Relaxed structures: R-3m YOF(0001) on P-6m2 GaSe(0001)

1 cell of YOF(0001) on 1 of GaSe(0001), with [11-20] along [11-20]; the film is strained by −0.7% and −0.7% in the plane and +0.8% along its normal. The learned potential PET-MAD placed the film on the substrate, for up to three pairs of terminations. DFT then relaxed up to 6 Å on each side of the interface, with the rest of the substrate held and the rest of the film rigid, and the same atoms of each slab alone.

The interface (6 F, 8 Ga, 6 O, 8 Se and 6 Y atoms), relaxed in r2SCAN+rVV10:
34
Lattice="3.7598 0 0 -1.8799 3.2561 0 0 0 64" pbc="T T F"
Se -0.001 0.003 7.554
Ga -0.002 2.173 8.716
Ga 0.001 2.171 11.156
Se 0 0 12.318
Se 1.88 1.085 15.585
Ga 0 0 16.743
Ga 0 0 19.175
Se 1.88 1.085 20.333
Se 0 0 23.6
Ga 0 2.171 24.757
Ga 0 2.171 27.188
Se 0 0 28.346
Se 1.88 1.085 31.613
Ga 0 0 32.77
Ga 1.879 3.255 35.201
Se 1.879 1.084 36.342
F -0.005 2.165 38.788
Y 1.875 1.079 39.856
O 1.875 3.25 40.427
O 1.874 1.079 42.117
Y 1.874 3.249 42.688
F -0.006 2.164 43.745
F 1.874 3.249 45.106
Y -0.006 2.164 46.166
O 1.874 1.079 46.733
O -0.006 2.164 48.452
Y 1.874 1.079 49.019
F 1.874 3.249 50.079
F 1.874 1.079 51.434
Y 1.874 3.25 52.505
O -0.005 2.164 53.076
O 1.875 3.249 54.763
Y -0.005 2.164 55.343
F 1.876 1.082 56.42

The strained slab of R-3m YOF(0001) alone (6 F, 6 O and 6 Y atoms), relaxed in r2SCAN+rVV10:
18
Lattice="3.7598 0 0 -1.8799 3.2561 0 0 0 30.72" pbc="T T F"
F -0.008 2.164 6.545
Y 1.872 1.078 7.623
O 1.872 3.249 8.198
O 1.872 1.078 9.884
Y 1.872 3.249 10.457
F -0.008 2.164 11.518
F 1.873 3.249 12.885
Y -0.007 2.164 13.946
O 1.873 1.079 14.512
O -0.007 2.164 16.232
Y 1.873 1.079 16.798
F 1.873 3.249 17.859
F 1.873 1.079 19.213
Y 1.872 3.25 20.284
O -0.007 2.165 20.856
O 1.874 3.249 22.543
Y -0.007 2.164 23.123
F 1.875 1.082 24.2

The interface (6 F, 8 Ga, 6 O, 8 Se and 6 Y atoms), relaxed in r2SCAN+rVV10:
34
Lattice="3.7598 0 0 -1.8799 3.2561 0 0 0 64" pbc="T T F"
Se 1.879 1.089 7.553
Ga 3.757 0.003 8.715
Ga 0.001 0 11.156
Se 1.88 1.085 12.316
Se 0 0 15.583
Ga 0 2.171 16.741
Ga 0 2.171 19.172
Se 0 0 20.329
Se 1.88 1.085 23.596
Ga 0 0 24.754
Ga 0 0 27.186
Se 1.88 1.085 28.344
Se 0 0 31.611
Ga 0 2.171 32.768
Ga -0.003 2.17 35.2
Se 1.877 3.256 36.34
F 1.866 1.084 38.788
Y 1.865 3.254 39.856
O -0.015 2.169 40.427
O 1.865 3.254 42.117
Y -0.015 2.169 42.688
F 1.865 1.084 43.745
F -0.016 2.169 45.106
Y 1.864 1.083 46.166
O 1.864 3.254 46.733
O 1.864 1.083 48.452
Y 1.864 3.254 49.019
F -0.016 2.169 50.079
F 1.864 3.254 51.434
Y -0.017 2.17 52.505
O 1.864 1.084 53.076
O -0.015 2.169 54.763
Y 1.864 1.083 55.344
F 3.746 0.002 56.421
